Relaxed surfaces of Hf4B8Ta2PbTl (Pmm2)

Miller indices refer to the conventional cell with roughly a = 3.2 Å, b = 3.4 Å, c = 19.7 Å. A slab's termination, or an adsorbate's site, needn't be the most stable one. Unless it was free, the lattice is the bulk crystal's, which may come from another functional.

A (001) slab (8 B, 4 Hf, 1 Pb, 2 Ta and 1 Tl atoms), relaxed in r2SCAN with the first 9 atoms held:
16
Lattice="3.1392 0 0 0 3.3719 0 0 0 32.2294" pbc="T T F"
Hf 1.57 0 12.507
B 0 1.686 13.449
B 1.57 1.686 14.404
Ta 0 0 15.143
Ta 1.57 1.686 16.961
B 0 0 17.704
B 1.57 0 18.654
Hf 0 1.686 19.604
B 1.57 0 20.536
Tl 1.57 1.686 7.668
Hf 0 0 9.804
B 1.57 1.686 10.703
B 0 1.686 11.576
B 0 0 21.395
Hf 1.57 1.686 22.33
Pb 0 0 24.765

A (110) slab (40 B, 20 Hf, 5 Pb, 10 Ta and 5 Tl atoms), relaxed in r2SCAN with the first 22 atoms held:
80
Lattice="4.607 0 0 0 20.2275 0 0 0 26.4881" pbc="T T F"
B 1.563 1.909 12.095
Hf 3.866 2.841 12.095
B 1.563 3.783 12.095
B 3.866 8.989 12.095
Hf 1.563 9.938 12.095
B 3.866 10.871 12.095
Hf 2.797 0.117 13.244
B 0.493 1.035 13.244
B 0.493 4.738 13.244
Ta 2.797 5.478 13.244
Ta 0.493 7.295 13.244
B 2.797 8.038 13.244
B 2.797 11.737 13.244
Hf 0.493 12.671 13.244
Pb 2.797 15.064 13.244
Tl 0.493 18.062 13.244
B 4.031 1.909 14.393
Hf 1.727 2.841 14.393
B 4.031 3.783 14.393
B 1.727 8.989 14.393
Hf 4.031 9.938 14.393
B 1.727 10.871 14.393
Hf 1.227 9.787 7.537
B 3.603 8.916 7.636
B 3.593 10.635 7.577
Pb 2.506 14.463 8.329
B 2.471 11.593 8.541
Hf 0.149 12.463 8.547
Tl 0.255 18.018 8.47
B 2.463 7.924 8.57
Hf 2.421 0.167 8.716
B 0.19 4.863 8.741
Ta 2.491 5.481 8.736
B 0.179 0.945 8.764
Ta 0.179 7.252 8.76
B 3.681 1.905 9.721
B 3.7 3.783 9.681
Hf 1.392 2.857 9.756
B 1.396 8.948 9.809
B 1.393 10.79 9.775
Hf 3.699 9.876 9.859
Pb 0.319 15.129 10.69
B 2.627 1.057 10.936
B 0.326 11.724 10.904
Hf 2.623 12.624 10.88
Tl 2.656 18.148 10.877
Hf 0.325 0.134 10.989
B 2.641 4.733 10.956
Ta 0.333 5.475 10.984
Ta 2.633 7.281 10.963
B 0.331 8.015 10.978
B 2.962 4.758 15.516
Ta 0.662 5.487 15.525
Ta 2.956 7.29 15.504
B 0.646 8.037 15.529
Hf 2.969 12.665 15.51
Hf 0.665 0.166 15.626
B 2.975 1.056 15.583
B 0.663 11.715 15.564
Tl 2.939 18.271 15.685
Pb 0.669 15.155 15.858
Hf 4.206 2.901 16.629
B 1.904 1.983 16.711
B 1.9 3.821 16.684
Hf 1.901 9.9 16.712
B 4.198 8.975 16.806
B 4.204 10.846 16.753
Ta 3.118 5.509 17.735
Ta 0.801 7.281 17.75
B 3.102 7.898 17.747
B 3.115 11.768 17.751
Hf 0.854 12.498 17.848
Hf 3.161 0.274 17.908
B 0.824 1.163 17.911
B 0.832 4.833 17.928
Tl 0.695 17.993 18
Pb 3.12 14.396 18.218
B 4.318 2.103 18.895
Hf 2.07 2.949 18.945
B 4.296 3.833 18.857

A (113) slab (40 B, 20 Hf, 5 Pb, 10 Ta and 5 Tl atoms), relaxed in r2SCAN with the first 26 atoms held:
80
Lattice="4.607 0 0 1.8103 21.3697 0 0 0 24.907" pbc="T T F"
Ta 2.961 3.941 10.552
B 1.727 7.696 10.617
B 2.632 18.644 10.707
B 0.658 4.644 10.791
Pb 2.797 12.035 10.883
Tl 5.1 14.873 11.85
B 0.822 0.779 11.902
B 5.265 8.145 11.984
Ta 3.125 1.479 12.14
B 6.17 19.101 12.077
B 4.195 5.173 12.185
Hf 2.961 9.029 12.285
Hf 3.866 19.983 12.377
Hf 1.892 6.072 12.491
Hf 2.797 17.034 12.586
Ta 0.822 3.2 12.726
B 6.17 20.875 12.681
B 4.195 6.955 12.792
B 5.1 17.903 12.882
B 3.125 3.903 12.966
Pb 5.265 11.294 13.057
Tl 2.961 14.132 14.024
B 3.29 0.038 14.076
B 3.125 7.404 14.159
Ta 0.986 0.738 14.315
B 4.031 18.36 14.251
Tl 4.848 16.663 7.258
B 0.539 2.372 7.673
B 4.96 9.553 7.687
B 5.886 20.637 7.822
Ta 2.834 2.959 7.868
B 3.933 6.546 7.945
Hf 2.601 10.309 7.88
Hf 1.719 0.152 8.034
Hf 1.547 7.466 8.123
B 4.035 1.009 8.175
Pb 4.928 12.204 8.159
Hf 2.446 18.654 8.208
B 3.859 8.321 8.313
Ta 0.509 4.64 8.471
B 2.801 5.341 8.523
B 4.788 19.468 8.505
Tl 2.647 15.888 9.576
B 2.968 1.537 9.734
B 2.781 8.838 9.741
B 3.7 19.875 9.894
Ta 0.669 2.224 10.003
B 1.731 5.902 10.019
Hf 5.085 9.721 10.107
Hf 6.007 20.749 10.234
Hf 4.026 6.803 10.355
Hf 4.938 17.81 10.379
B 1.885 0.254 10.475
B 2.058 4.427 14.394
Hf 0.82 8.266 14.473
Hf 1.729 19.252 14.516
Hf 4.355 5.309 14.632
Hf 5.289 16.328 14.776
B 4.026 20.146 14.849
Ta 3.278 2.454 14.866
B 2.053 6.181 14.972
B 0.976 3.14 15.131
B 2.972 17.217 15.11
Pb 3.109 10.559 15.479
Tl 5.322 13.318 16.345
B 2.96 20.706 16.348
Ta 3.44 0.035 16.397
B 0.968 6.574 16.391
Hf 3.296 7.389 16.643
B 1.901 17.723 16.553
B 4.514 3.667 16.686
Hf 4.202 18.577 16.75
Hf 2.224 4.518 16.832
Hf 3.164 15.697 16.888
B 1.824 19.497 16.923
Ta 1.109 1.72 17.002
B 4.467 5.403 17.046
B 5.39 16.48 17.143
B 3.411 2.301 17.194
Pb 0.937 9.156 17.512

A (113) slab (40 B, 20 Hf, 5 Pb, 10 Ta and 5 Tl atoms), relaxed in r2SCAN with the first 29 atoms held:
80
Lattice="4.607 0 0 1.8103 21.3697 0 0 0 25.7828" pbc="T T F"
Ta 2.797 2.962 10.932
B 5.841 20.583 10.869
B 3.866 6.655 10.977
Hf 2.632 10.511 11.078
Hf 1.727 0.095 11.169
Hf 1.563 7.554 11.284
Hf 2.468 18.516 11.378
B 4.031 0.987 11.473
Ta 0.493 4.682 11.519
B 3.866 8.437 11.585
B 4.771 19.385 11.674
B 2.797 5.385 11.758
Pb 4.936 12.776 11.85
Tl 2.632 15.614 12.817
B 2.961 1.52 12.869
B 2.797 8.886 12.951
B 3.702 19.842 13.044
Ta 0.658 2.221 13.107
B 1.727 5.914 13.152
Hf 5.1 9.77 13.253
Hf 6.005 20.724 13.344
Hf 4.031 6.813 13.459
B 1.892 0.246 13.648
Hf 4.936 17.775 13.553
Ta 2.961 3.941 13.694
B 1.727 7.696 13.759
B 2.632 18.644 13.849
B 0.658 4.644 13.933
Pb 2.797 12.035 14.024
Pb 4.788 14.634 7.762
Tl 2.466 17.004 8.426
B 2.678 3.094 8.621
B 2.506 10.304 8.641
Ta 0.37 3.685 8.824
Hf 4.739 11.081 8.844
B 3.422 21.328 8.784
B 1.472 7.288 8.891
Hf 3.864 0.856 9.006
B 1.567 1.726 9.12
Hf 3.698 8.218 9.086
Pb 2.466 13.039 9.221
Hf 4.575 19.338 9.215
B 1.401 9.075 9.271
Ta 2.65 5.377 9.426
B 4.941 6.082 9.478
B 2.315 20.184 9.483
Tl 4.823 16.338 10.604
B 0.495 2.264 10.696
B 4.931 9.584 10.701
B 0.827 0.786 15.024
B 5.279 8.116 15.181
Tl 5.102 14.953 15.158
Ta 3.133 1.477 15.275
B 6.187 19.126 15.258
B 4.206 5.155 15.36
Hf 2.953 8.948 15.491
Hf 3.877 19.997 15.488
Hf 1.898 6.019 15.606
Ta 0.82 3.189 15.83
Hf 2.828 17.095 15.757
B 6.172 20.893 15.818
B 4.195 6.886 15.952
B 3.125 3.868 16.099
B 5.119 17.965 16.091
Pb 5.241 10.782 16.244
B 3.293 0.084 17.312
B 3.113 7.309 17.347
Ta 0.98 0.777 17.359
Tl 2.876 14.153 17.396
B 4.049 18.471 17.539
Hf 0.848 8.094 17.618
B 2.055 4.394 17.662
Hf 1.745 19.332 17.734
Hf 4.371 5.255 17.804
Hf 5.316 16.457 17.906
B 3.97 20.245 17.893
Ta 3.262 2.45 17.968
B 2.018 6.13 18.018
B 2.927 17.236 18.134
B 0.954 3.034 18.162

A (112) slab (40 B, 20 Hf, 5 Pb, 10 Ta and 5 Tl atoms), relaxed in r2SCAN with the first 28 atoms held:
80
Lattice="4.607 0 0 -0.3288 20.7429 0 0 0 25.8946" pbc="T T F"
Ta 2.468 4.833 10.928
B 3.537 10.346 11.003
B 3.702 1.098 11.258
Ta 0.164 6.605 11.331
Hf 1.398 2.007 11.464
B 2.468 7.33 11.495
Tl 2.303 17.613 11.475
B 3.702 2.926 11.673
Hf 0 19.839 11.981
B 2.303 20.735 12.185
B 2.468 10.936 12.315
Hf 0.164 11.847 12.522
B 1.398 8.002 12.826
B 2.632 3.602 13.005
Hf 3.702 8.928 13.036
Pb 2.468 14.18 13.052
Ta 0.329 4.324 13.169
B 1.398 9.837 13.243
B 1.563 0.589 13.498
Ta 2.632 6.096 13.571
Hf 3.866 1.498 13.705
B 0.329 6.821 13.736
Tl 0.164 17.104 13.716
B 1.563 2.417 13.914
Hf 2.468 19.33 14.222
B 0.164 20.226 14.425
B 0.329 10.427 14.555
Hf 2.632 11.338 14.762
Hf 4.579 0.112 7.642
B 2.326 0.852 7.812
B 2.166 11.838 7.866
Hf -0.189 12.576 7.927
Pb 2.159 14.52 7.952
B 1.133 8.901 8.468
Hf 3.358 9.829 8.545
B 2.326 4.734 8.625
B 1.061 10.695 8.64
Ta 0.035 5.338 8.762
B 1.218 1.621 8.944
Hf 3.534 2.537 9.181
Ta 2.315 7.073 9.187
B -0.001 7.771 9.17
Tl -0.107 18.043 9.171
B 1.229 3.467 9.308
Hf 2.132 20.329 9.782
B 0.158 0.523 9.951
B -0.013 11.386 10.002
Hf 2.286 12.304 10.25
Pb -0.02 14.771 10.416
B 3.541 8.492 10.599
B 0.17 4.112 10.766
Hf 1.231 9.427 10.832
B 3.869 7.493 15.096
B 0.493 3.113 15.224
Hf 1.556 8.393 15.241
Ta 2.8 3.828 15.397
Pb 0.301 13.688 15.426
B 3.863 9.301 15.487
B 4.033 0.128 15.744
Ta 0.492 5.582 15.777
Hf 1.727 1.045 15.881
B 2.791 6.298 15.966
B 4.034 1.935 16.144
Tl 2.591 16.813 16.14
Hf 0.356 18.933 16.542
B 2.625 19.822 16.724
B 2.776 9.837 16.846
Hf 0.5 10.69 17.017
B 1.717 6.986 17.466
Hf 4.03 7.85 17.508
B 2.961 2.645 17.585
Ta 0.64 3.351 17.556
B 1.667 8.753 17.628
Pb 2.737 12.583 17.668
B 1.51 20.506 17.904
Ta 2.931 5.081 17.97
Tl 0.272 15.574 18.046
Hf 4.197 0.573 18.144
B 0.61 5.684 18.109
B 1.817 1.457 18.26

A (112) slab (40 B, 20 Hf, 5 Pb, 10 Ta and 5 Tl atoms), relaxed in r2SCAN with the first 32 atoms held:
80
Lattice="4.607 0 0 -0.3288 20.7429 0 0 0 26.0725" pbc="T T F"
B 1.563 0.589 10.924
Ta 2.632 6.096 10.997
Hf 3.866 1.498 11.131
Tl 0.164 17.104 11.142
B 0.329 6.821 11.162
B 1.563 2.417 11.339
Hf 2.468 19.33 11.647
B 0.164 20.226 11.851
B 0.329 10.427 11.981
Hf 2.632 11.338 12.188
B 3.866 7.493 12.493
B 0.493 3.093 12.671
Hf 1.563 8.419 12.703
Pb 0.329 13.671 12.718
Ta 2.797 3.815 12.835
B 3.866 9.328 12.909
B 4.031 0.08 13.165
Ta 0.493 5.587 13.238
Hf 1.727 0.989 13.371
B 2.797 6.312 13.402
Tl 2.632 16.595 13.382
B 4.031 1.908 13.58
Hf 0.329 18.821 13.888
B 2.632 19.717 14.091
B 2.797 9.918 14.222
Hf 0.493 10.829 14.429
B 1.727 6.984 14.733
B 2.961 2.584 14.912
Hf 4.031 7.91 14.943
Pb 2.797 13.162 14.959
Ta 0.658 3.306 15.076
B 1.727 8.819 15.15
B 0.025 11.303 7.514
Hf 2.274 12.041 7.573
Pb 0.015 13.984 7.609
B 3.601 8.363 8.125
Hf 1.217 9.29 8.193
B 0.212 4.19 8.299
B 3.531 10.161 8.288
Ta 2.506 4.798 8.431
B 3.753 1.092 8.775
B 2.471 7.235 8.826
Tl 2.439 17.407 8.831
Hf 1.395 2.012 8.906
B 3.71 2.887 8.933
Ta 0.18 6.535 8.856
Hf -0.028 19.893 9.427
B 2.645 0.022 9.589
B 2.452 10.847 9.643
Hf 0.149 11.764 9.897
Pb 2.47 14.185 10.121
B 1.4 7.969 10.258
B 2.639 3.595 10.44
Hf 3.696 8.907 10.493
Ta 0.34 4.313 10.63
B 1.387 9.798 10.623
Ta 2.95 5.08 15.441
B 1.577 20.35 15.445
Hf 4.203 0.495 15.583
B 0.649 5.793 15.631
B 1.89 1.425 15.82
Tl 0.5 16.242 15.799
Hf 2.823 18.39 16.157
B 0.511 19.287 16.404
B 0.648 9.353 16.526
Hf 2.974 10.196 16.7
B 4.188 6.486 17.128
Ta 3.115 2.846 17.221
Hf 1.898 7.352 17.172
B 0.823 2.147 17.251
B 4.142 8.258 17.314
Pb 0.618 12.102 17.292
Ta 0.785 4.584 17.643
B 3.085 5.184 17.773
B 4.047 19.946 17.785
Hf 2.073 0.079 17.884
B 4.297 1.007 17.951
Tl 2.918 15.707 18.186
Hf 0.711 17.985 18.38
B 2.932 18.783 18.514

A (111) slab (40 B, 20 Hf, 5 Pb, 10 Ta and 5 Tl atoms), relaxed in r2SCAN with the first 26 atoms held:
80
Lattice="4.607 0 0 2.1391 20.3576 0 0 0 25.9973" pbc="T T F"
B 2.632 4.189 11.276
Ta 4.936 4.924 11.359
Ta 2.632 6.73 11.565
B 4.936 7.468 11.648
B 1.563 1.249 12.098
B 4.936 11.143 12.066
Hf 3.866 2.175 12.203
Hf 2.632 12.071 12.171
B 1.563 3.111 12.31
Pb 4.936 14.449 12.441
Tl 2.632 17.428 12.78
B 3.866 8.283 12.897
Hf 1.563 9.226 13.004
Hf 4.936 19.696 13.037
B 0.493 0.251 13.141
B 3.866 10.153 13.11
B 0.493 3.93 13.559
Ta 2.797 4.665 13.642
Ta 5.1 6.471 13.848
B 2.797 7.209 13.931
B 2.797 10.884 14.349
B 4.031 0.989 14.381
Hf 1.727 1.915 14.486
Hf 5.1 11.812 14.454
B 4.031 2.851 14.593
Pb 2.797 14.189 14.724
Pb 4.627 14.244 7.368
B 4.631 11.562 7.543
Hf 2.277 12.303 7.533
B 1.279 1.915 7.645
Hf 3.526 2.762 7.682
B 1.297 3.627 7.86
Tl 2.444 17.833 8.069
Hf 1.215 9.63 8.423
B 3.531 10.509 8.44
Hf 4.574 20.351 8.429
B 0.166 0.875 8.522
B 3.596 8.708 8.452
B 4.767 4.532 8.898
Ta 2.473 5.175 9.133
B 2.468 7.649 9.269
Ta 4.771 6.981 9.366
B 2.453 11.326 9.71
B 3.691 1.569 9.8
Pb 2.473 14.752 9.806
Hf 4.759 12.269 9.866
Hf 1.389 2.475 9.979
B 3.696 3.396 10.025
Tl 4.798 17.903 10.39
B 1.4 8.52 10.621
Hf 2.461 20.004 10.684
B 2.619 0.525 10.82
Hf 3.695 9.477 10.754
B 1.386 10.378 10.788
Tl 5.077 17.268 15.137
B 1.729 8.033 15.205
Hf 4.028 8.946 15.254
Hf 2.799 19.466 15.292
B 2.967 0.019 15.443
B 1.724 9.874 15.399
B 2.956 3.68 15.825
Ta 0.657 4.427 15.879
Ta 2.956 6.204 16.079
B 5.26 6.938 16.196
B 5.247 10.564 16.689
B 1.917 0.737 16.753
Hf 4.208 1.681 16.814
Hf 2.975 11.424 16.773
B 1.9 2.6 16.998
Pb 5.224 13.387 17.159
Tl 2.863 16.821 17.496
Hf 5.318 19.248 17.546
B 4.189 7.793 17.617
Hf 1.899 8.656 17.56
B 4.141 9.562 17.589
B 2.948 20.033 17.594
B 0.811 3.596 18.053
Ta 3.102 4.219 18.089
Ta 0.79 5.932 18.297
B 3.086 6.553 18.397

A (111) slab (40 B, 20 Hf, 5 Pb, 10 Ta and 5 Tl atoms), relaxed in r2SCAN with the first 30 atoms held:
80
Lattice="4.607 0 0 2.1391 20.3576 0 0 0 26.0763" pbc="T T F"
B 2.797 7.209 10.935
B 4.031 0.989 11.384
B 2.797 10.884 11.352
Hf 1.727 1.915 11.489
Hf 5.1 11.812 11.457
B 4.031 2.851 11.596
Pb 2.797 14.189 11.727
Tl 5.1 17.168 12.066
B 1.727 8.024 12.183
Hf 4.031 8.967 12.29
Hf 2.797 19.437 12.323
B 1.727 9.893 12.396
B 5.1 20.349 12.427
B 2.961 3.67 12.845
Ta 0.658 4.405 12.929
Ta 2.961 6.211 13.134
B 5.265 6.95 13.218
B 5.265 10.624 13.635
B 1.892 0.73 13.667
Hf 2.961 11.552 13.74
Hf 4.195 1.656 13.772
B 1.892 2.592 13.879
Pb 5.265 13.93 14.01
Tl 2.961 16.909 14.349
B 4.195 7.764 14.466
Hf 1.892 8.708 14.573
Hf 5.265 19.177 14.606
B 4.195 9.634 14.679
B 2.961 20.09 14.71
B 0.822 3.411 15.128
Tl 4.797 17.988 7.183
B 1.469 8.505 7.755
Hf 3.699 9.384 7.764
Hf 2.419 20.062 7.768
B 1.461 10.223 7.907
B 2.647 0.455 7.954
B 2.656 4.325 8.385
Ta 4.958 4.94 8.45
B 4.934 7.399 8.556
Ta 2.649 6.703 8.663
B 1.544 1.273 9.023
B 4.945 11.059 8.988
Hf 2.618 11.929 9.092
Hf 3.857 2.215 9.172
B 1.558 3.142 9.197
Pb 4.966 13.945 9.175
Tl 2.649 17.647 9.673
B 3.868 8.269 9.906
B 0.491 0.276 10.123
Hf 1.563 9.188 10.074
B 3.865 10.114 10.106
Hf 4.935 19.712 10.077
B 0.502 3.936 10.573
Ta 2.8 4.671 10.684
Ta 5.1 6.468 10.859
Ta 3.128 4.145 15.201
Ta 0.817 5.94 15.38
B 3.113 6.68 15.487
B 4.362 0.508 15.944
Hf 2.059 1.433 15.984
B 3.132 10.338 15.95
Hf 5.428 11.276 15.992
B 4.361 2.344 16.155
Pb 3.124 13.697 16.573
Tl 5.301 16.537 16.716
B 2.061 7.462 16.864
Hf 4.37 8.394 16.879
Hf 3.149 19.019 16.901
B 2.064 9.331 17.025
B 5.424 19.903 17.027
Ta 0.974 3.9 17.405
B 3.295 3.196 17.51
Ta 3.267 5.667 17.606
B 0.963 6.28 17.676
B 2.168 0.354 18.12
B 5.584 10.13 18.122
Hf 4.528 1.189 18.28
B 2.148 2.08 18.304
Hf 3.322 10.847 18.305
Pb 5.591 12.668 18.884

A (110) slab (40 B, 20 Hf, 5 Pb, 10 Ta and 5 Tl atoms), relaxed in r2SCAN with the first 32 atoms held:
80
Lattice="4.607 0 0 0 20.2275 0 0 0 25.3393" pbc="T T F"
B 3.702 1.909 10.946
Hf 1.398 2.841 10.946
B 3.702 3.783 10.946
B 1.398 8.989 10.946
Hf 3.702 9.938 10.946
B 1.398 10.871 10.946
Hf 0.329 0.117 12.095
B 2.632 1.035 12.095
B 2.632 4.738 12.095
Ta 0.329 5.478 12.095
Ta 2.632 7.295 12.095
B 0.329 8.038 12.095
B 0.329 11.737 12.095
Hf 2.632 12.671 12.095
Pb 0.329 15.064 12.095
Tl 2.632 18.062 12.095
B 1.563 1.909 13.244
Hf 3.866 2.841 13.244
B 1.563 3.783 13.244
B 3.866 8.989 13.244
Hf 1.563 9.938 13.244
B 3.866 10.871 13.244
Hf 2.797 0.117 14.393
B 0.493 1.035 14.393
B 0.493 4.738 14.393
Ta 2.797 5.478 14.393
Ta 0.493 7.295 14.393
B 2.797 8.038 14.393
B 2.797 11.737 14.393
Hf 0.493 12.671 14.393
Pb 2.797 15.064 14.393
Tl 0.493 18.062 14.393
Pb 0.009 14.393 7.123
Tl 2.365 18.127 7.243
Hf 4.551 0.193 7.547
Hf 2.27 12.486 7.485
B 2.315 0.969 7.606
B 2.313 4.896 7.595
Ta 0.022 5.523 7.623
Ta 2.327 7.244 7.628
B 0.01 7.868 7.597
B 0.015 11.753 7.583
B 1.227 3.796 8.534
B 3.532 8.966 8.536
B 1.21 1.919 8.568
Hf 3.524 2.868 8.614
Hf 1.221 9.895 8.631
B 3.526 10.836 8.58
Pb 2.457 15.156 9.472
Tl 0.179 18.158 9.684
Hf 2.465 0.137 9.833
B 0.159 1.059 9.783
B 0.17 4.741 9.817
B 2.478 8.029 9.822
B 2.464 11.715 9.771
Hf 0.161 12.661 9.826
Ta 2.471 5.486 9.851
Ta 0.171 7.279 9.851
B 4.036 1.943 15.533
Hf 1.732 2.868 15.471
B 4.033 3.795 15.539
B 1.726 8.968 15.539
Hf 4.03 9.904 15.474
B 1.728 10.826 15.544
Ta 0.656 5.461 16.633
Ta 2.955 7.287 16.624
Hf 0.687 0.202 16.675
B 2.955 1.091 16.708
Hf 2.977 12.522 16.748
Tl 2.835 17.827 16.713
B 2.964 4.788 16.798
B 0.657 7.952 16.792
B 0.647 11.645 16.756
Pb 0.63 14.521 16.913
B 1.84 2.016 17.706
B 1.821 3.75 17.709
B 4.125 8.976 17.706
B 4.133 10.699 17.739
Hf 4.201 2.863 17.776
Hf 1.894 9.851 17.789

A (101) slab (32 B, 16 Hf, 4 Pb, 8 Ta and 4 Tl atoms), relaxed in r2SCAN with the first 24 atoms held:
64
Lattice="3.3719 0 0 0 20.4697 0 0 0 27.7826" pbc="T T F"
B 0 7.462 11.817
Tl 1.686 17.607 11.803
Hf 1.686 9.339 12.108
B 1.686 0.301 12.294
B 0 11.116 12.384
Hf 0 2.085 12.571
B 1.686 3.96 12.862
Pb 0 14.404 12.894
Ta 1.686 6.487 13.254
B 0 8.16 13.514
Hf 0 19.622 13.704
B 0 10.02 13.802
B 1.686 0.924 13.979
Hf 1.686 11.799 14.078
B 1.686 2.776 14.266
Ta 0 4.45 14.526
B 0 6.98 14.919
Tl 1.686 17.126 14.905
Hf 1.686 8.858 15.21
B 1.686 20.289 15.396
B 0 10.635 15.486
Hf 0 1.604 15.673
B 1.686 3.478 15.964
Pb 0 13.923 15.996
Hf 0 0.476 7.417
B 1.686 2.04 7.832
B 1.686 3.848 8.114
Ta 0 5.442 8.408
Tl 1.686 18.588 8.378
B 0 7.9 8.838
Pb 0 13.862 8.769
Hf 1.686 9.775 8.927
B 1.686 0.855 9.185
B 0 11.443 9.325
Hf 0 2.672 9.437
B 1.686 4.513 9.796
Ta 1.686 6.961 10.127
B 0 8.646 10.41
Hf 0 20.138 10.57
B 0 10.45 10.708
B 1.686 1.429 10.875
Hf 1.686 12.215 10.923
B 1.686 3.27 11.172
Ta 0 4.947 11.427
Ta 1.686 5.99 16.351
B 0 7.667 16.611
B 0 9.502 16.914
Hf 0 19.197 16.927
B 1.686 0.501 17.067
Hf 1.686 11.247 17.19
B 1.686 2.289 17.373
Ta 0 3.972 17.645
B 0 6.414 17.981
Tl 1.686 16.646 18.242
Hf 1.686 8.26 18.35
B 1.686 19.954 18.456
B 0 10.09 18.627
Hf 0 1.164 18.858
B 1.686 3.042 18.943
Ta 1.686 5.48 19.367
Pb 0 12.748 19.389
B 0 7.067 19.659
B 0 8.856 19.971
Hf 1.686 10.392 20.408

A (012) slab (32 B, 16 Hf, 4 Pb, 8 Ta and 4 Tl atoms), relaxed in r2SCAN with the first 30 atoms held:
64
Lattice="3.1392 0 0 0 21.3221 0 0 0 29.5802" pbc="T T F"
B 1.57 18.427 11.87
Hf 0 2.022 12.008
B 1.57 12.076 12.21
B 0 11.254 12.484
Ta 1.57 16.001 12.679
Tl 1.57 4.721 12.885
Hf 1.57 20.76 12.869
Pb 0 8.098 13.536
Hf 0 13.494 13.514
Ta 0 18.258 13.703
B 1.57 1.684 13.898
B 0 0.855 14.174
Hf 1.57 10.902 14.379
B 0 15.829 14.513
B 1.57 14.928 14.814
B 0 20.399 14.767
B 1.57 19.494 15.069
Hf 0 3.088 15.206
B 1.57 13.142 15.409
B 0 12.321 15.683
Ta 1.57 17.067 15.877
Hf 1.57 0.504 16.068
Tl 1.57 5.787 16.084
Pb 0 9.165 16.735
Hf 0 14.56 16.713
Ta 0 19.325 16.902
B 1.57 2.75 17.096
B 0 1.921 17.373
Hf 1.57 11.968 17.577
B 0 16.896 17.712
B 1.57 20.691 7.63
B 0 19.87 7.818
B 0 18.183 8.414
Hf 0 0.782 8.598
B 1.57 17.369 8.833
Tl 1.57 3.409 9.631
Ta 1.57 15.01 9.592
Hf 1.57 19.624 9.714
Hf 0 12.426 10.319
Pb 0 7.142 10.383
Ta 0 17.159 10.534
B 1.57 0.609 10.649
B 0 21.119 10.934
Hf 1.57 9.852 11.22
B 0 14.751 11.333
B 1.57 13.839 11.584
B 0 19.33 11.57
B 0 0.168 17.999
B 1.57 15.993 18.013
B 1.57 20.573 18.255
Hf 0 4.133 18.365
B 1.57 14.196 18.662
B 0 13.383 18.957
Ta 1.57 18.169 19.036
Hf 1.57 1.589 19.265
Tl 1.57 6.914 19.265
Hf 0 15.711 19.87
Pb 0 10.621 20.028
Ta 0 20.319 19.996
B 0 17.981 20.737
Hf 1.57 13.263 21.018
B 1.57 17.174 21.166
B 1.57 15.503 21.781
B 0 14.687 21.978

A (013) slab (32 B, 16 Hf, 4 Pb, 8 Ta and 4 Tl atoms), relaxed in r2SCAN with the first 38 atoms held:
64
Lattice="3.1392 0 0 0 22.6159 0 0 0 30.3416" pbc="T T F"
B 0 21.494 11.745
Tl 1.57 5.707 12.1
B 0 16.935 12.14
B 1.57 20.641 12.172
Pb 0 9.143 12.267
B 1.57 16.085 12.565
Hf 1.57 12.037 12.704
Hf 1.57 0.475 12.831
Ta 1.57 18.353 13.316
B 1.57 14.402 13.407
B 1.57 2.844 13.532
B 0 13.627 13.794
B 0 2.063 13.922
Ta 0 20.733 14.011
Hf 0 15.99 14.498
Hf 0 4.42 14.629
B 0 0.387 14.761
Tl 1.57 7.216 15.116
B 0 18.443 15.156
B 1.57 22.149 15.188
Pb 0 10.651 15.282
B 1.57 17.593 15.581
Hf 1.57 13.546 15.72
Hf 1.57 1.983 15.847
Ta 1.57 19.861 16.331
B 1.57 15.91 16.423
B 1.57 4.352 16.547
B 0 15.135 16.81
B 0 3.571 16.938
Ta 0 22.241 17.026
Hf 0 17.498 17.513
Hf 0 5.928 17.644
B 0 1.895 17.776
Tl 1.57 8.724 18.131
B 1.57 1.041 18.203
B 0 19.951 18.172
Pb 0 12.159 18.298
B 1.57 19.101 18.597
B 1.57 22.219 7.634
B 0 21.438 7.944
Hf 0 1.145 8.375
B 0 19.874 8.786
Tl 1.57 3.775 9.04
B 1.57 19.138 9.324
Hf 1.57 21.501 9.864
Ta 1.57 16.929 10.398
B 1.57 1.309 10.455
B 0 0.547 10.854
Ta 0 19.195 11.037
Hf 0 14.489 11.493
Hf 0 2.899 11.609
Hf 1.57 15.095 18.728
Hf 1.57 3.505 18.848
Ta 1.57 21.409 19.287
B 1.57 17.445 19.512
Ta 0 1.062 19.947
B 0 16.68 19.93
Hf 0 19.128 20.485
B 0 21.507 20.996
Pb 0 14.327 21.33
B 1.57 20.787 21.545
Hf 1.57 16.938 22.025
B 1.57 19.256 22.417
B 0 18.483 22.743

A (011) slab (32 B, 16 Hf, 4 Pb, 8 Ta and 4 Tl atoms), relaxed in r2SCAN with the first 28 atoms held:
64
Lattice="3.1392 0 0 0 20.5066 0 0 0 28.7051" pbc="T T F"
Ta 0 15.658 11.707
Tl 1.57 2.968 12.114
B 0 13.132 12.128
B 1.57 12.195 12.285
B 1.57 10.339 12.594
B 1.57 20.317 12.64
B 0 9.484 12.737
B 0 19.455 12.784
B 0 17.607 13.092
B 1.57 16.665 13.249
Pb 0 6.202 13.284
Ta 1.57 14.142 13.669
Hf 0 11.536 14.104
Hf 0 0.993 14.152
Hf 1.57 8.84 14.553
Hf 1.57 18.813 14.6
Ta 0 16.212 15.033
Tl 1.57 3.522 15.44
B 0 13.687 15.454
B 1.57 12.749 15.611
B 1.57 10.893 15.92
B 1.57 0.365 15.966
B 0 10.039 16.063
B 0 20.01 16.11
B 0 18.161 16.418
Pb 0 6.757 16.61
B 1.57 17.219 16.575
Ta 1.57 14.697 16.995
Hf 0 20.24 7.472
Hf 1.57 17.663 7.928
Ta 0 15.066 8.519
Tl 1.57 2.148 8.649
B 1.57 11.687 8.986
B 0 12.594 8.972
B 1.57 9.894 9.242
B 1.57 19.741 9.28
B 0 18.858 9.427
B 0 9.107 9.461
B 0 17.035 9.723
B 1.57 16.101 9.932
Pb 0 5.721 9.956
Ta 1.57 13.604 10.352
Hf 0 0.414 10.817
Hf 0 11.028 10.811
Hf 1.57 8.319 11.065
Hf 1.57 18.253 11.267
Hf 0 12.095 17.434
Hf 0 1.523 17.688
Hf 1.57 9.415 17.892
Hf 1.57 19.307 17.899
Ta 0 16.74 18.353
Tl 1.57 4.312 18.848
B 0 14.242 18.769
B 1.57 13.317 18.976
B 1.57 0.728 19.221
B 1.57 11.487 19.266
B 0 10.616 19.409
B 0 20.429 19.452
B 1.57 17.742 19.741
B 0 18.656 19.724
Pb 0 7.522 20.057
Ta 1.57 15.279 20.182
Hf 0 12.664 20.765
Hf 1.57 10.061 21.186
